Relaxed point defects in SnMgI4 (P-3m1)

Each is one defect in a periodic cell, named by the atoms that it adds and removes. Nearby atoms may have rearranged, and its site needn't be the most stable one. Unless it was free, the lattice is the bulk crystal's, which may come from another functional.

One Sn vacancy (I48Mg12Sn11), relaxed in r2SCAN:
71
Lattice="0 0 14.6187 12.9946 7.5024 14.6187 -12.9946 7.5024 14.6187" pbc="T T T"
I -2.163 1.25 5.689
I 2.165 1.251 5.689
Mg 0 0 7.309
Mg -2.164 3.748 7.31
Mg 2.165 3.749 7.309
Mg -6.497 3.752 7.309
Mg 6.497 3.751 7.31
I -4.334 2.503 8.925
I 0.001 2.5 8.93
I 4.334 2.503 8.926
I -8.694 5.031 12.68
I -4.375 5.037 12.681
I 0.014 4.975 12.671
I 4.389 5.028 12.668
I -2.156 1.25 12.778
I 2.139 1.258 12.783
Sn -2.091 3.645 14.62
Sn 2.111 3.657 14.619
Sn -6.495 3.756 14.619
Sn 6.499 3.755 14.619
Sn 8.795 7.504 14.621
I 0.02 2.481 16.454
I -10.834 6.26 16.459
I -4.291 2.488 16.558
I 4.302 2.5 16.566
I -6.445 6.232 16.557
I 6.446 6.223 16.564
I -2.159 6.322 16.565
I 2.16 6.315 16.569
I -8.66 5 20.312
I -4.329 5.003 20.31
I 0 5.005 20.311
I 4.33 5.003 20.31
I 8.66 5 20.312
I -6.498 8.751 20.31
I -2.168 8.754 20.31
I 2.167 8.754 20.309
I 6.498 8.75 20.31
Mg -8.666 7.503 21.928
Mg -4.332 7.502 21.928
Mg 0 7.503 21.927
Mg 4.332 7.503 21.928
Mg 8.667 7.502 21.929
I -10.83 6.254 23.548
I -6.498 6.255 23.546
I -2.167 6.251 23.546
I 2.168 6.251 23.546
I 6.498 6.254 23.547
I 10.83 6.253 23.548
I -4.329 10.002 23.547
I 0 10 23.544
I 4.329 10.003 23.546
I -2.148 8.695 27.292
I 2.167 8.694 27.292
I -6.44 8.794 27.292
I 6.44 8.785 27.298
I -4.303 12.517 27.294
I -0.003 12.534 27.401
Sn -8.792 7.514 29.236
Sn -4.327 7.51 29.237
Sn 0.003 7.506 29.237
Sn 4.333 7.505 29.237
Sn -2.1 11.368 29.237
Sn 2.101 11.369 29.235
I -2.138 13.767 31.074
I -4.39 9.99 31.183
I -0.003 10.034 31.181
I 4.388 9.969 31.177
I 0 12.505 34.926
Mg -2.164 11.256 36.547
Mg 2.164 11.257 36.546
